Relaxed crystal structures

Sc2SnO (Pnma), relaxed in r2SCAN:
{"group": "Pnma", "cell": {"a": 9.785, "b": 3.43, "c": 9.277}, "sites": [["Sc", "4c", 0.0724, 0.25, 0.1944], ["Sc", "4c", 0.1235, 0.25, 0.564], ["Sn", "4c", 0.1894, 0.25, 0.8797], ["O", "4c", 0.4877, 0.25, 0.1089]]}

La2SnO (Pnma), relaxed in r2SCAN:
{"group": "Pnma", "cell": {"a": 9.851, "b": 4.475, "c": 10.438}, "sites": [["La", "4c", 0.0342, 0.25, 0.192], ["La", "4c", 0.1388, 0.25, 0.5494], ["Sn", "4c", 0.2, 0.25, 0.8618], ["O", "4c", 0.4676, 0.25, 0.1003]]}

LaRuSnH (Pnma), relaxed in r2SCAN:
{"group": "Pnma", "cell": {"a": 7.72, "b": 4.312, "c": 8.827}, "sites": [["La", "4c", 0.0172, 0.25, 0.6908], ["Ru", "4c", 0.7782, 0.25, 0.1022], ["Sn", "4c", 0.1494, 0.25, 0.0732], ["H", "4c", 0.5607, 0.25, 0.0795]]}

LiBa2Sn (Pnma), relaxed in r2SCAN:
{"group": "Pnma", "cell": {"a": 7.805, "b": 4.969, "c": 15.448}, "sites": [["Ba", "4c", 0.3935, 0.25, 0.271], ["Ba", "4c", -0.1824, 0.25, 0.945], ["Li", "4c", 0.4938, 0.25, 0.0586], ["Sn", "4c", 0.3447, 0.25, 0.885]]}

Sr3Sn (Pnma), relaxed in r2SCAN:
{"group": "Pnma", "cell": {"a": 8.795, "b": 5.165, "c": 15.088}, "sites": [["Sr", "4c", 0.2844, 0.25, 0.2111], ["Sr", "4c", 0.1472, 0.25, 0.4698], ["Sr", "4c", 0.0483, 0.25, 0.8838], ["Sn", "4c", 0.4364, 0.25, 0.8322]]}

La2RuSn (Pnma), relaxed in r2SCAN:
{"group": "Pnma", "cell": {"a": 7.615, "b": 4.744, "c": 12.773}, "sites": [["La", "4c", 0.4196, 0.25, 0.2614], ["La", "4c", 0.7824, 0.25, 0.9382], ["Ru", "4c", 0.5278, 0.25, 0.0617], ["Sn", "4c", 0.3215, 0.25, 0.8702]]}

SrLaNiSn (Pnma), relaxed in r2SCAN:
{"group": "Pnma", "cell": {"a": 7.802, "b": 4.478, "c": 12.954}, "sites": [["La", "4c", 0.3917, 0.25, 0.2523], ["Sr", "4c", 0.8189, 0.25, 0.9406], ["Ni", "4c", 0.512, 0.25, 0.0575], ["Sn", "4c", 0.3495, 0.25, 0.8782]]}

LaSn (Pnma), relaxed in r2SCAN:
{"group": "Pnma", "cell": {"a": 17.926, "b": 4.448, "c": 6.473}, "sites": [["La", "4c", 0.216, 0.25, 0.5196], ["La", "4c", 0.9661, 0.25, 0.2342], ["Sn", "4c", 0.1458, 0.25, 0.9929], ["Sn", "4c", 0.8957, 0.25, 0.7116]]}

CaLaRuSn (Pnma), relaxed in r2SCAN:
{"group": "Pnma", "cell": {"a": 7.246, "b": 5.069, "c": 11.531}, "sites": [["Ca", "4c", 0.4484, 0.25, 0.3147], ["La", "4c", 0.7281, 0.25, 0.8916], ["Ru", "4c", 0.5557, 0.25, 0.0726], ["Sn", "4c", 0.2678, 0.25, 0.9092]]}

CaLaIrSn (Pnma), relaxed in r2SCAN:
{"group": "Pnma", "cell": {"a": 7.338, "b": 4.533, "c": 13.63}, "sites": [["Ca", "4c", 0.3962, 0.25, 0.2676], ["La", "4c", 0.791, 0.25, 0.9432], ["Ir", "4c", 0.4923, 0.25, 0.0649], ["Sn", "4c", 0.3456, 0.25, 0.8673]]}
